Relaxed structures from a DFT study of atomic Cl adsorbed on Si-terminated NiSi2(111) precovered with 3.3 (EtCp) per nm²

They can include metastable forms and reference structures, such as a clean host or a free molecule. Learned potentials proposed many of the starting structures, and made any amorphous part.

A slab (C35H45Ni48Si96), relaxed in rev-vdW-DF2 with the first 72 atoms held:
224
Lattice="13.3188 0 0 -6.6594 11.5344 0 0 0 32.5" pbc="T T F"
Si 2.22 0 6
Si 8.879 0 6
Si -1.11 1.922 6
Si 5.549 1.922 6
Si 2.22 3.845 6
Si 8.879 3.845 6
Si -1.11 5.767 6
Si 5.55 5.767 6
Si -4.44 7.69 6
Si 2.22 7.69 6
Si -1.11 9.612 6
Si 5.55 9.612 6
Ni 4.44 0 6.785
Ni 11.099 0 6.785
Ni 1.11 1.922 6.785
Ni 7.769 1.922 6.785
Ni -2.22 3.845 6.785
Ni 4.44 3.845 6.785
Ni 1.11 5.767 6.785
Ni 7.769 5.767 6.785
Ni -2.22 7.69 6.785
Ni 4.44 7.69 6.785
Ni -5.549 9.612 6.785
Ni 1.11 9.612 6.785
Si 0 0 7.57
Si 6.659 0 7.57
Si 3.33 1.922 7.57
Si 9.989 1.922 7.57
Si 0 3.845 7.57
Si 6.659 3.845 7.57
Si -3.33 5.767 7.57
Si 3.33 5.767 7.57
Si 0 7.69 7.57
Si 6.659 7.69 7.57
Si -3.33 9.612 7.57
Si 3.33 9.612 7.57
Si 4.44 0 9.139
Si 11.099 0 9.139
Si 1.11 1.922 9.139
Si 7.769 1.922 9.139
Si -2.22 3.845 9.139
Si 4.44 3.845 9.139
Si 1.11 5.767 9.139
Si 7.769 5.767 9.139
Si -2.22 7.69 9.139
Si 4.44 7.69 9.139
Si -5.549 9.612 9.139
Si 1.11 9.612 9.139
Ni 0 0 9.924
Ni 6.659 0 9.924
Ni 3.33 1.922 9.924
Ni 9.989 1.922 9.924
Ni 0 3.845 9.924
Ni 6.659 3.845 9.924
Ni -3.33 5.767 9.924
Ni 3.33 5.767 9.924
Ni 0 7.69 9.924
Ni 6.659 7.69 9.924
Ni -3.33 9.612 9.924
Ni 3.33 9.612 9.924
Si 2.22 0 10.709
Si 8.879 0 10.709
Si -1.11 1.922 10.709
Si 5.549 1.922 10.709
Si 2.22 3.845 10.709
Si 8.879 3.845 10.709
Si -1.11 5.767 10.709
Si 5.55 5.767 10.709
Si -4.44 7.69 10.709
Si 2.22 7.69 10.709
Si -1.11 9.612 10.709
Si 5.55 9.612 10.709
Si 0.022 0.005 12.29
Si 6.649 0.009 12.291
Si 3.337 1.903 12.29
Si 9.998 1.938 12.289
Si 6.683 3.849 12.299
Si -0.013 3.88 12.284
Si -3.31 5.785 12.304
Si 3.336 5.776 12.283
Si -0.016 7.69 12.305
Si 6.681 7.717 12.289
Si -3.325 9.617 12.279
Si 3.337 9.617 12.301
Ni 8.875 0.018 13.04
Ni -1.113 1.948 13.028
Ni 5.544 1.923 13.025
Ni 2.222 3.858 13.009
Ni 8.916 3.854 13.04
Ni 5.564 5.787 13.024
Ni -4.428 7.714 13.042
Ni 2.21 7.669 13.036
Ni -1.132 9.625 13.044
Ni 5.574 9.636 13.027
Ni -1.109 5.771 13.09
Ni -4.413 11.494 13.117
Si 1.109 1.93 13.641
Si 1.097 9.602 13.73
Si 11.112 0.008 13.803
Si 7.755 1.952 13.821
Si 4.443 3.844 13.773
Si 7.796 5.771 13.768
Si 4.442 7.721 13.771
Si 4.472 0.007 13.949
Si -2.216 3.842 13.947
Si 1.109 5.749 13.896
Si -2.225 7.697 13.863
Si 7.758 9.58 13.957
Si 8.848 0.03 15.418
Si 2.207 3.794 15.412
Si 5.55 5.816 15.402
Si -1.08 1.917 15.459
Si 5.532 1.966 15.502
Si 2.2 7.615 15.515
Si -4.429 7.691 15.484
Si -1.124 9.621 15.491
Si 5.549 9.652 15.511
Si 8.945 3.846 15.558
Si -1.095 5.746 15.578
Si -4.371 11.402 15.558
Ni 1.173 1.793 15.812
Ni 1.082 9.546 15.945
Ni 4.417 3.904 16.021
Ni 7.817 5.767 15.991
Ni 4.398 7.785 16.009
Ni 11.08 0.04 16.062
Ni 7.707 2.014 16.073
Ni -2.218 7.704 16.128
Ni 1.139 5.65 16.195
Ni 4.527 0.015 16.279
Ni -2.161 3.786 16.263
Ni 7.726 9.524 16.296
Si 0.007 0.06 16.923
Si 3.279 1.982 16.854
Si 0.043 7.659 16.924
Si 3.236 9.698 16.886
Si 0.127 3.606 17.029
Si 6.581 4.006 16.968
Si -3.308 5.791 17.007
Si 3.438 5.821 16.983
Si -3.304 9.584 17.018
Si 0.277 11.509 17.041
Si 9.857 1.79 17.075
Si 6.486 7.431 17.063
C 0.806 2.48 18.526
C 2.36 2.316 18.59
C 5.81 6.357 18.619
C 1.525 11.388 18.592
C 0.302 0.998 18.679
H 8.924 3.696 18.734
C 2.531 10.187 18.68
C 9.096 1.098 18.826
C 6.311 4.881 18.769
C 4.263 6.204 18.764
H -1.056 6.851 18.813
C -0.14 7.484 18.845
H 8.624 6.405 18.873
H 2.871 3.206 18.976
C 9.579 5.856 18.951
H 3.762 7.116 19.12
H 2.05 9.271 19.054
H 12.636 0.937 19.163
H 7.299 4.835 19.241
H 8.532 1.925 19.278
C 9.481 4.423 19.316
H -1.082 9.501 19.334
C 1.409 0.34 19.449
C 2.536 1.091 19.391
H 1.243 5.755 19.353
H 5.183 9.32 19.375
H 7.521 9.817 19.448
H 0.518 2.991 19.473
H 6.149 6.88 19.54
H 0.889 11.306 19.495
H 5.793 2.19 19.593
C 5.266 4.255 19.632
C 0.871 6.739 19.637
C -0.391 8.715 19.642
C 3.598 10.722 19.58
C 10.174 0.536 19.673
C 4.153 5.027 19.668
H 3.498 0.794 19.81
C -2.873 6.428 20.01
H -3.305 9.886 19.965
H -2.679 7.493 20.114
H 10.88 1.155 20.234
H 3.25 4.79 20.237
C 4.678 9.89 20.182
C -5.369 10.558 20.151
C 5.497 2.957 20.34
C 10.257 4.186 20.408
H 5.425 10.577 20.596
C -4.072 10.025 20.743
H 4.555 2.611 20.794
C 1.133 7.435 20.774
C 0.372 8.683 20.775
H 10.42 3.221 20.889
C -2.492 5.439 20.877
H 3.504 8.2 20.921
H 7.538 3.41 21.012
H -6.105 10.657 20.966
H -0.823 11.24 21.004
H -4.239 9.053 21.23
C 4.245 8.921 21.285
C 6.583 3.054 21.423
H -3.668 10.718 21.497
H 1.778 7.112 21.592
H 5.11 8.354 21.661
H 1.446 10.285 21.674
C 0.508 9.722 21.848
H 6.761 2.074 21.888
H -0.609 5.419 21.883
C -0.663 10.696 21.949
C -1.677 5.553 22.133
H 3.799 9.467 22.131
H 6.277 3.759 22.21
H -1.593 7.726 22.238
H -1.594 10.163 22.185
H -0.487 11.441 22.738
H -1.94 4.712 22.797
H 0.651 9.213 22.818
C -1.862 6.875 22.878
H -2.909 7.003 23.191
H -1.228 6.915 23.776

A slab (C35H45Ni48Si96), relaxed in rev-vdW-DF2 with the first 72 atoms held:
224
Lattice="13.3188 0 0 -6.6594 11.5344 0 0 0 32.5" pbc="T T F"
Si 2.22 0 6
Si 8.879 0 6
Si -1.11 1.922 6
Si 5.549 1.922 6
Si 2.22 3.845 6
Si 8.879 3.845 6
Si -1.11 5.767 6
Si 5.55 5.767 6
Si -4.44 7.69 6
Si 2.22 7.69 6
Si -1.11 9.612 6
Si 5.55 9.612 6
Ni 4.44 0 6.785
Ni 11.099 0 6.785
Ni 1.11 1.922 6.785
Ni 7.769 1.922 6.785
Ni -2.22 3.845 6.785
Ni 4.44 3.845 6.785
Ni 1.11 5.767 6.785
Ni 7.769 5.767 6.785
Ni -2.22 7.69 6.785
Ni 4.44 7.69 6.785
Ni -5.549 9.612 6.785
Ni 1.11 9.612 6.785
Si 0 0 7.57
Si 6.659 0 7.57
Si 3.33 1.922 7.57
Si 9.989 1.922 7.57
Si 0 3.845 7.57
Si 6.659 3.845 7.57
Si -3.33 5.767 7.57
Si 3.33 5.767 7.57
Si 0 7.69 7.57
Si 6.659 7.69 7.57
Si -3.33 9.612 7.57
Si 3.33 9.612 7.57
Si 4.44 0 9.139
Si 11.099 0 9.139
Si 1.11 1.922 9.139
Si 7.769 1.922 9.139
Si -2.22 3.845 9.139
Si 4.44 3.845 9.139
Si 1.11 5.767 9.139
Si 7.769 5.767 9.139
Si -2.22 7.69 9.139
Si 4.44 7.69 9.139
Si -5.549 9.612 9.139
Si 1.11 9.612 9.139
Ni 0 0 9.924
Ni 6.659 0 9.924
Ni 3.33 1.922 9.924
Ni 9.989 1.922 9.924
Ni 0 3.845 9.924
Ni 6.659 3.845 9.924
Ni -3.33 5.767 9.924
Ni 3.33 5.767 9.924
Ni 0 7.69 9.924
Ni 6.659 7.69 9.924
Ni -3.33 9.612 9.924
Ni 3.33 9.612 9.924
Si 2.22 0 10.709
Si 8.879 0 10.709
Si -1.11 1.922 10.709
Si 5.549 1.922 10.709
Si 2.22 3.845 10.709
Si 8.879 3.845 10.709
Si -1.11 5.767 10.709
Si 5.55 5.767 10.709
Si -4.44 7.69 10.709
Si 2.22 7.69 10.709
Si -1.11 9.612 10.709
Si 5.55 9.612 10.709
Si 0.049 0.016 12.298
Si 6.641 0.006 12.298
Si 3.315 1.912 12.3
Si 10.014 1.94 12.278
Si 6.665 3.842 12.303
Si -0.004 3.868 12.285
Si -3.308 5.784 12.294
Si 3.324 5.771 12.283
Si -0.014 7.698 12.308
Si 6.67 7.711 12.288
Si -3.328 9.626 12.291
Si 3.337 9.623 12.284
Ni 8.885 0.024 13.028
Ni -1.09 1.935 13.022
Ni 2.207 3.855 13.03
Ni 8.912 3.851 13.022
Ni 5.544 5.777 13.038
Ni -4.427 7.706 13.008
Ni 2.22 7.685 13.022
Ni 5.566 9.643 13.008
Ni 5.52 1.913 13.051
Ni -1.109 5.775 13.091
Ni -1.138 9.625 13.058
Ni -4.395 11.513 13.161
Si 1.1 9.608 13.75
Si 11.122 0.012 13.789
Si 1.115 1.922 13.832
Si 7.754 1.95 13.795
Si 4.421 3.838 13.798
Si 7.79 5.773 13.754
Si 4.439 7.725 13.781
Si -2.209 3.831 13.872
Si 1.114 5.772 13.877
Si -2.236 7.699 13.87
Si 7.758 9.58 13.903
Si -2.178 11.53 14.004
Si 8.882 0.049 15.381
Si -1.068 1.919 15.428
Si 2.2 3.849 15.443
Si 5.535 5.81 15.416
Si 5.539 9.655 15.443
Si 5.519 1.95 15.52
Si 8.919 3.873 15.492
Si -1.095 5.761 15.546
Si 2.208 7.679 15.491
Si 8.874 7.677 15.458
Si -1.122 9.588 15.53
Si -4.374 11.465 15.58
Ni 11.085 0.049 16.047
Ni 7.705 2.037 16.043
Ni 7.805 5.784 15.982
Ni 4.397 7.792 16.024
Ni 1.088 9.589 15.975
Ni 1.146 1.877 16.099
Ni 4.409 3.88 16.058
Ni -2.236 7.69 16.144
Ni 11.128 3.789 16.155
Ni 1.149 5.748 16.173
Ni 7.714 9.525 16.197
Ni -2.024 11.52 16.419
Si 3.321 1.977 16.917
Si 0.034 3.805 16.925
Si 3.243 9.716 16.914
Si 6.613 11.515 16.92
Si 7.081 0.015 17.048
Si 9.882 1.872 16.974
Si 6.611 4.014 16.966
Si -3.312 5.748 16.971
Si 3.446 5.828 16.982
Si 0.045 7.697 16.973
Si -3.395 9.55 17.004
Si 6.482 7.437 17.071
C 4.31 0.014 18.475
C 5.825 6.337 18.619
C 1.664 11.533 18.629
C 2.673 10.333 18.727
C 3.503 1.284 18.751
C 9.251 1.252 18.769
H 9.163 4.489 18.772
C 6.413 4.903 18.767
C 4.285 6.093 18.771
C -3.28 10.364 18.787
C 9.843 5.357 18.89
H -1.022 6.906 18.907
C -0.091 7.514 18.912
H -1.401 11.518 19.028
H 8.738 2.114 19.227
H 7.423 4.927 19.186
H 3.757 6.963 19.192
H 2.211 9.447 19.189
H 5.365 9.471 19.192
C 2.222 0.819 19.344
H 4.023 2.061 19.321
H 1.116 2.639 19.262
H 1.305 5.766 19.318
C -4.515 10.998 19.306
H -1.626 4.118 19.379
H 8.382 7.037 19.402
C 10.408 0.723 19.538
H 6.128 6.877 19.541
H -0.96 9.537 19.501
H -2.871 9.595 19.463
C 3.823 10.906 19.499
H 1.047 11.489 19.548
C 0.953 6.745 19.641
H -5.378 10.425 19.648
C 5.437 4.233 19.675
C -2.281 4.938 19.671
C 4.249 4.884 19.651
C 9.268 6.474 19.69
C -0.282 8.728 19.75
H 6.206 2.241 19.808
H 0.224 1.275 19.94
C 1.215 1.758 19.926
H 11.172 1.372 19.975
C 4.945 10.069 20.029
H 3.35 4.568 20.189
H 5.755 10.733 20.372
C 5.853 3.044 20.488
C -2.189 5.714 20.784
C -3.279 6.684 20.797
C 1.281 7.414 20.778
H 3.733 8.447 20.852
C 0.52 8.661 20.852
H 4.992 2.636 21.043
H 7.883 3.741 20.976
H 8.122 8.732 21.013
H -0.433 11.347 21.092
C 4.54 9.123 21.166
C 1.586 2.223 21.342
H 2.579 2.698 21.363
C 6.981 3.368 21.483
H -1.413 5.651 21.548
H 1.983 7.073 21.542
H 5.393 8.505 21.486
H 0.855 2.956 21.714
H -2.756 8.53 21.727
C -3.477 7.704 21.878
H 1.657 10.148 21.868
H 1.609 1.372 22.04
C 8.421 8.259 21.96
C 0.666 9.663 21.958
H 4.184 9.692 22.038
C -0.42 10.737 22.009
H 7.264 2.469 22.051
H -1.42 10.292 22.122
H 6.657 4.141 22.196
H 7.7 7.454 22.171
H -3.197 7.252 22.845
H -4.986 9.018 22.751
H 0.697 9.124 22.922
H -0.256 11.421 22.855

A slab (C35H45Ni48Si96), relaxed in rev-vdW-DF2 with the first 72 atoms held:
224
Lattice="13.3188 0 0 -6.6594 11.5344 0 0 0 32.5" pbc="T T F"
Si 2.22 0 6
Si 8.879 0 6
Si -1.11 1.922 6
Si 5.549 1.922 6
Si 2.22 3.845 6
Si 8.879 3.845 6
Si -1.11 5.767 6
Si 5.55 5.767 6
Si -4.44 7.69 6
Si 2.22 7.69 6
Si -1.11 9.612 6
Si 5.55 9.612 6
Ni 4.44 0 6.785
Ni 11.099 0 6.785
Ni 1.11 1.922 6.785
Ni 7.769 1.922 6.785
Ni -2.22 3.845 6.785
Ni 4.44 3.845 6.785
Ni 1.11 5.767 6.785
Ni 7.769 5.767 6.785
Ni -2.22 7.69 6.785
Ni 4.44 7.69 6.785
Ni -5.549 9.612 6.785
Ni 1.11 9.612 6.785
Si 0 0 7.57
Si 6.659 0 7.57
Si 3.33 1.922 7.57
Si 9.989 1.922 7.57
Si 0 3.845 7.57
Si 6.659 3.845 7.57
Si -3.33 5.767 7.57
Si 3.33 5.767 7.57
Si 0 7.69 7.57
Si 6.659 7.69 7.57
Si -3.33 9.612 7.57
Si 3.33 9.612 7.57
Si 4.44 0 9.139
Si 11.099 0 9.139
Si 1.11 1.922 9.139
Si 7.769 1.922 9.139
Si -2.22 3.845 9.139
Si 4.44 3.845 9.139
Si 1.11 5.767 9.139
Si 7.769 5.767 9.139
Si -2.22 7.69 9.139
Si 4.44 7.69 9.139
Si -5.549 9.612 9.139
Si 1.11 9.612 9.139
Ni 0 0 9.924
Ni 6.659 0 9.924
Ni 3.33 1.922 9.924
Ni 9.989 1.922 9.924
Ni 0 3.845 9.924
Ni 6.659 3.845 9.924
Ni -3.33 5.767 9.924
Ni 3.33 5.767 9.924
Ni 0 7.69 9.924
Ni 6.659 7.69 9.924
Ni -3.33 9.612 9.924
Ni 3.33 9.612 9.924
Si 2.22 0 10.709
Si 8.879 0 10.709
Si -1.11 1.922 10.709
Si 5.549 1.922 10.709
Si 2.22 3.845 10.709
Si 8.879 3.845 10.709
Si -1.11 5.767 10.709
Si 5.55 5.767 10.709
Si -4.44 7.69 10.709
Si 2.22 7.69 10.709
Si -1.11 9.612 10.709
Si 5.55 9.612 10.709
Si 3.328 1.94 12.272
Si 9.988 1.948 12.274
Si 0.004 3.87 12.277
Si 6.645 3.89 12.302
Si -3.324 5.791 12.294
Si 3.343 5.8 12.313
Si 0.016 7.693 12.309
Si 6.655 7.691 12.307
Si -3.325 9.616 12.285
Si 3.334 9.606 12.304
Si -0.007 11.533 12.268
Si 6.655 11.514 12.29
Ni 2.235 0.008 13.05
Ni 8.875 0.001 13.024
Ni 5.525 1.93 13.016
Ni 12.199 1.933 12.979
Ni 2.23 3.87 13.019
Ni 8.88 3.89 13.047
Ni 8.872 7.694 13.047
Ni -1.097 9.623 13.032
Ni -1.103 5.763 13.056
Ni 5.547 5.792 13.118
Ni 2.223 7.702 13.088
Ni 5.533 9.589 13.101
Si 7.751 1.941 13.632
Si 1.087 1.944 13.699
Si 11.103 0.03 13.799
Si -2.214 7.699 13.782
Si -5.543 9.616 13.847
Si 4.419 3.848 13.853
Si 11.096 3.838 13.867
Si 1.119 5.76 13.876
Si 7.771 5.788 13.943
Si 1.108 9.617 13.888
Si -2.2 11.532 13.869
Si 4.418 7.676 13.976
Si 2.308 0 15.442
Si 8.899 0.03 15.412
Si 5.607 1.918 15.412
Si -1.082 1.988 15.385
Si 2.244 3.866 15.485
Si 8.922 3.94 15.518
Si -1.119 5.764 15.46
Si -4.431 7.721 15.484
Si -1.091 9.613 15.463
Si 5.525 9.567 15.514
Si 5.549 5.777 15.609
Si 2.186 7.691 15.567
Ni 7.851 1.994 15.807
Ni 1.169 1.928 15.87
Ni -2.224 7.71 16.015
Ni 11.132 0.032 16.051
Ni 4.478 3.793 16.111
Ni -5.549 9.679 16.129
Ni 4.534 0.019 16.172
Ni -2.212 3.836 16.159
Ni 1.106 5.73 16.158
Ni 1.119 9.651 16.185
Ni 7.778 5.813 16.257
Ni 4.374 7.67 16.346
Si 0.014 0.151 16.792
Si 6.788 0.152 16.936
Si 6.717 3.718 16.932
Si -3.296 9.626 16.925
Si 3.326 9.764 16.946
Si 3.267 1.888 16.965
Si 9.93 1.89 16.964
Si 3.294 5.645 17.033
Si -3.247 5.808 17.029
Si -0.053 7.656 16.957
Si 6.728 7.782 17.015
Si -0.32 4.338 17.526
C 0.608 1.294 18.286
C 4.448 8.04 18.407
C 7.394 1.187 18.487
C 2.13 1.39 18.607
C 8.928 1.426 18.69
C 6.817 2.629 18.652
C 0.048 2.701 18.699
H 3.065 4.082 18.745
H 2.572 0.397 18.803
C -1.011 5.653 18.845
C -0.425 7.096 18.811
C 5.93 8.081 18.779
C 3.85 9.405 18.769
C 3.404 5.117 18.94
C -2.549 5.917 18.877
H 3.894 7.247 18.899
H 9.456 0.522 19.038
H -1.006 2.589 19.004
H 5.763 2.622 18.974
H 5.664 4.828 19.039
H -0.977 9.946 18.996
H 0.225 0.664 19.117
H 0.553 7.199 19.303
H 7.062 0.643 19.402
H 10.208 5.139 19.415
H 6.242 7.228 19.398
H 2.94 9.339 19.393
C 6.117 9.4 19.447
C 4.977 10.134 19.404
C 4.76 5.148 19.55
C -2.655 7.276 19.491
C -1.471 7.935 19.462
H -5.086 9.627 19.467
C 7.753 3.215 19.64
C 8.929 2.537 19.691
C 2.101 2.257 19.818
H -0.753 5.239 19.844
H 4.875 11.132 19.841
C 0.944 2.97 19.86
H 1.473 5.793 19.915
H -3.598 7.69 19.854
C -1.132 9.323 19.903
H 10.923 3.207 20.045
C 2.552 5.743 19.983
H 7.512 4.092 20.243
C 7.382 9.735 20.167
H -3.099 10.168 20.293
H -0.141 9.297 20.397
H 4.054 2.854 20.463
H -5.952 10.787 20.499
C 10.075 2.793 20.62
H 0.693 3.68 20.65
C 3.207 2.244 20.831
C 4.687 5.712 20.786
C -2.146 9.998 20.816
H 3.596 1.214 20.895
H 10.44 1.82 21
C 3.308 6.087 21.068
H 7.678 7.769 21.098
H -1.77 10.975 21.154
C 7.596 8.827 21.39
H 9.483 4.728 21.455
H 5.525 5.888 21.464
H 0.971 7.576 21.646
H -2.348 9.383 21.706
C 9.768 3.72 21.794
H -4.803 9.1 21.925
H 6.75 8.917 22.088
C 2.809 2.729 22.224
H 2.453 3.768 22.199
C 2.854 6.723 22.346
H 8.943 3.324 22.404
H 10.651 3.83 22.441
H 0.807 5.966 22.377
C 1.344 6.925 22.451
H 3.368 7.696 22.46
H 2.009 2.102 22.646
H 3.671 2.691 22.907
H 3.21 6.11 23.195
H 1.072 7.388 23.41

A slab (C35H45Ni48Si96), relaxed in rev-vdW-DF2 with the first 72 atoms held:
224
Lattice="13.3188 0 0 -6.6594 11.5344 0 0 0 32.5" pbc="T T F"
Si 2.22 0 6
Si 8.879 0 6
Si -1.11 1.922 6
Si 5.549 1.922 6
Si 2.22 3.845 6
Si 8.879 3.845 6
Si -1.11 5.767 6
Si 5.55 5.767 6
Si -4.44 7.69 6
Si 2.22 7.69 6
Si -1.11 9.612 6
Si 5.55 9.612 6
Ni 4.44 0 6.785
Ni 11.099 0 6.785
Ni 1.11 1.922 6.785
Ni 7.769 1.922 6.785
Ni -2.22 3.845 6.785
Ni 4.44 3.845 6.785
Ni 1.11 5.767 6.785
Ni 7.769 5.767 6.785
Ni -2.22 7.69 6.785
Ni 4.44 7.69 6.785
Ni -5.549 9.612 6.785
Ni 1.11 9.612 6.785
Si 0 0 7.57
Si 6.659 0 7.57
Si 3.33 1.922 7.57
Si 9.989 1.922 7.57
Si 0 3.845 7.57
Si 6.659 3.845 7.57
Si -3.33 5.767 7.57
Si 3.33 5.767 7.57
Si 0 7.69 7.57
Si 6.659 7.69 7.57
Si -3.33 9.612 7.57
Si 3.33 9.612 7.57
Si 4.44 0 9.139
Si 11.099 0 9.139
Si 1.11 1.922 9.139
Si 7.769 1.922 9.139
Si -2.22 3.845 9.139
Si 4.44 3.845 9.139
Si 1.11 5.767 9.139
Si 7.769 5.767 9.139
Si -2.22 7.69 9.139
Si 4.44 7.69 9.139
Si -5.549 9.612 9.139
Si 1.11 9.612 9.139
Ni 0 0 9.924
Ni 6.659 0 9.924
Ni 3.33 1.922 9.924
Ni 9.989 1.922 9.924
Ni 0 3.845 9.924
Ni 6.659 3.845 9.924
Ni -3.33 5.767 9.924
Ni 3.33 5.767 9.924
Ni 0 7.69 9.924
Ni 6.659 7.69 9.924
Ni -3.33 9.612 9.924
Ni 3.33 9.612 9.924
Si 2.22 0 10.709
Si 8.879 0 10.709
Si -1.11 1.922 10.709
Si 5.549 1.922 10.709
Si 2.22 3.845 10.709
Si 8.879 3.845 10.709
Si -1.11 5.767 10.709
Si 5.55 5.767 10.709
Si -4.44 7.69 10.709
Si 2.22 7.69 10.709
Si -1.11 9.612 10.709
Si 5.55 9.612 10.709
Si 0.045 0.026 12.302
Si 6.643 0.013 12.295
Si 3.316 1.91 12.3
Si 10.015 1.943 12.277
Si 6.671 3.84 12.302
Si -0.005 3.869 12.285
Si -3.308 5.776 12.294
Si 3.325 5.765 12.281
Si -0.018 7.697 12.306
Si 6.672 7.71 12.286
Si -3.332 9.625 12.293
Si 3.34 9.626 12.282
Ni 8.886 0.028 13.026
Ni -1.097 1.949 13.038
Ni 5.524 1.917 13.05
Ni 2.209 3.85 13.03
Ni 8.913 3.846 13.027
Ni 5.547 5.771 13.03
Ni -4.428 7.698 13.014
Ni 2.221 7.682 13.017
Ni 5.57 9.646 13.006
Ni -1.111 5.772 13.092
Ni -1.14 9.632 13.052
Ni -4.397 11.514 13.163
Si 1.101 9.61 13.723
Si 11.124 0.017 13.784
Si 1.109 1.924 13.84
Si 7.755 1.953 13.817
Si 4.422 3.836 13.798
Si 7.79 5.765 13.754
Si 4.445 7.721 13.756
Si -2.218 3.84 13.916
Si 1.112 5.766 13.866
Si -2.233 7.702 13.857
Si 7.762 9.579 13.904
Si 4.481 0.003 14
Si 8.889 0.048 15.374
Si 2.19 3.838 15.443
Si 5.534 5.797 15.406
Si 5.551 9.655 15.439
Si -1.089 1.947 15.457
Si 5.522 1.961 15.515
Si 8.912 3.863 15.515
Si -1.093 5.769 15.547
Si 2.217 7.665 15.47
Si 8.879 7.662 15.461
Si -1.111 9.612 15.52
Si -4.381 11.471 15.581
Ni 1.101 9.58 15.941
Ni 11.092 0.05 16.038
Ni 7.792 5.766 15.98
Ni 4.411 7.782 15.992
Ni 1.128 1.88 16.108
Ni 7.703 2.021 16.073
Ni 4.399 3.878 16.057
Ni -2.22 7.715 16.125
Ni -2.209 3.829 16.222
Ni 1.151 5.739 16.158
Ni 7.724 9.517 16.2
Ni 4.637 0.002 16.412
Si 3.307 1.978 16.916
Si 0.063 7.697 16.936
Si 3.263 9.686 16.857
Si 6.615 11.508 16.921
Si 9.876 1.84 17.005
Si 0.025 3.821 16.962
Si 6.59 4.011 16.991
Si -3.325 5.823 16.995
Si 3.44 5.833 16.96
Si -3.38 9.564 16.996
Si 6.479 7.429 17.06
Si 0.441 11.519 17.05
C 4.322 0.041 18.465
C 5.803 6.347 18.616
C 1.698 11.418 18.622
C 3.483 1.29 18.747
H 8.929 3.729 18.718
C 4.256 6.138 18.749
C 2.708 10.219 18.679
C 9.279 1.131 18.793
C 6.353 4.901 18.79
C -3.234 10.369 18.786
H 8.643 6.436 18.898
H -0.946 6.907 18.893
C -0.018 7.524 18.872
H 5.271 0.04 19.017
C 9.596 5.882 18.952
H 3.737 7.025 19.14
H 2.257 9.315 19.115
H 5.369 9.296 19.125
H 7.352 4.892 19.232
H 8.755 1.948 19.307
H 3.989 2.075 19.316
H 1.024 2.551 19.257
C 9.514 4.442 19.29
H 1.354 5.766 19.301
C -4.472 10.968 19.337
C 2.221 0.791 19.359
H -0.862 9.565 19.43
C 10.454 0.586 19.519
H 6.109 6.892 19.534
H -2.787 9.615 19.453
C 3.867 10.771 19.453
H 1.082 11.35 19.539
C 4.177 4.946 19.648
C 1.02 6.756 19.609
C 5.347 4.264 19.691
C -0.197 8.748 19.693
H -5.303 10.364 19.708
H 11.24 1.22 19.938
C 1.191 1.701 19.946
H 6.196 2.313 19.931
H 0.227 1.171 20.012
C -2.812 6.431 19.981
C 5 9.933 19.954
H -2.62 7.495 20.112
H 3.267 4.662 20.183
H 5.836 10.598 20.228
C 10.348 4.18 20.333
C 5.725 3.099 20.556
C 1.352 7.435 20.739
H 10.542 3.203 20.776
C -2.382 5.421 20.803
C 0.605 8.688 20.796
H 3.823 8.358 20.912
H 4.83 2.65 21.017
H -0.466 11.329 21.076
C 4.644 9.046 21.154
C 1.58 2.238 21.332
H 2.537 2.779 21.301
H 7.629 3.933 21.27
H 2.04 7.092 21.515
H 5.51 8.443 21.467
H 0.814 2.935 21.704
C 6.705 3.496 21.674
H -0.444 5.395 21.696
H 1.714 10.237 21.756
C 0.753 9.702 21.891
C -1.498 5.506 22.013
H 4.328 9.661 22.011
C -0.388 10.715 21.987
H 1.684 1.417 22.057
H -1.357 10.211 22.128
H -1.42 7.676 22.189
H 6.983 2.615 22.273
H 6.241 4.236 22.344
H -1.712 4.64 22.663
C -1.65 6.801 22.812
H -0.233 11.402 22.832
H 0.854 9.168 22.853
H -2.679 6.909 23.187
H -0.967 6.815 23.675
